Relaxed crystal structures

ScPd15Cu4 (P4/mmm), relaxed in r2SCAN:
{"group": "P4/mmm", "cell": {"a": 3.872, "c": 19.276}, "sites": [["Sc", "1a", 0, 0, 0], ["Pd", "1c", 0.5, 0.5, 0], ["Pd", "2e", 0, 0.5, 0.5], ["Pd", "2h", 0.5, 0.5, 0.2046], ["Pd", "2h", 0.5, 0.5, 0.4022], ["Pd", "4i", 0, 0.5, 0.1056], ["Pd", "4i", 0, 0.5, 0.3038], ["Cu", "2g", 0, 0, 0.2059], ["Cu", "2g", 0, 0, 0.4015]]}

ScPd15Cu4 (P4/mmm), relaxed in revTPSS:
{"group": "P4/mmm", "cell": {"a": 3.845, "c": 19.121}, "sites": [["Sc", "1a", 0, 0, 0], ["Pd", "1c", 0.5, 0.5, 0], ["Pd", "2e", 0, 0.5, 0.5], ["Pd", "2h", 0.5, 0.5, 0.205], ["Pd", "2h", 0.5, 0.5, 0.4022], ["Pd", "4i", 0, 0.5, 0.106], ["Pd", "4i", 0, 0.5, 0.3039], ["Cu", "2g", 0, 0, 0.2057], ["Cu", "2g", 0, 0, 0.4015]]}
